Relaxed crystal structures

CsKS (P4/nmm), relaxed in HSEsol:
{"group": "P4/nmm", "origin": 2, "cell": {"a": 5.042, "c": 8.167}, "sites": [["Cs", "2c", 0.25, 0.25, 0.3632], ["K", "2a", 0.75, 0.25, 0], ["S", "2c", 0.25, 0.25, 0.7752]]}

SrIF (P4/nmm), relaxed in HSEsol:
{"group": "P4/nmm", "origin": 2, "cell": {"a": 4.2, "c": 8.965}, "sites": [["Sr", "2c", 0.25, 0.25, 0.1474], ["F", "2a", 0.75, 0.25, 0], ["I", "2c", 0.25, 0.25, 0.6729]]}

SrBrF (P4/nmm), relaxed in HSEsol:
{"group": "P4/nmm", "origin": 2, "cell": {"a": 4.165, "c": 7.324}, "sites": [["Sr", "2c", 0.25, 0.25, 0.1842], ["F", "2a", 0.75, 0.25, 0], ["Br", "2c", 0.25, 0.25, 0.6477]]}

SrHI (P4/nmm), relaxed in HSEsol:
{"group": "P4/nmm", "origin": 2, "cell": {"a": 4.264, "c": 8.422}, "sites": [["Sr", "2c", 0.25, 0.25, 0.1533], ["H", "2a", 0.75, 0.25, 0], ["I", "2c", 0.25, 0.25, 0.6714]]}

SrAuF (P4/nmm), relaxed in HSEsol:
{"group": "P4/nmm", "origin": 2, "cell": {"a": 3.909, "c": 7.91}, "sites": [["Sr", "2c", 0.25, 0.25, 0.1825], ["F", "2a", 0.75, 0.25, 0], ["Au", "2c", 0.25, 0.25, 0.5773]]}

SrIBr (P4/nmm), relaxed in HSEsol:
{"group": "P4/nmm", "origin": 2, "cell": {"a": 4.946, "c": 8.225}, "sites": [["Sr", "2c", 0.25, 0.25, 0.2268], ["Br", "2a", 0.75, 0.25, 0], ["I", "2c", 0.25, 0.25, 0.6319]]}

SrIF (Pnma), relaxed in HSEsol:
{"group": "Pnma", "cell": {"a": 7.665, "b": 4.215, "c": 10.12}, "sites": [["Sr", "4c", 0.1865, 0.25, 0.0741], ["F", "4c", 0.8836, 0.25, 0.0188], ["I", "4c", 0.4805, 0.25, 0.8207]]}

SrIF (R-3m), relaxed in HSEsol:
{"group": "R-3m", "cell": {"a": 4.316, "c": 32.666}, "sites": [["Sr", "6c", 0, 0, 0.284], ["F", "6c", 0, 0, 0.358], ["I", "6c", 0, 0, 0.1104]]}
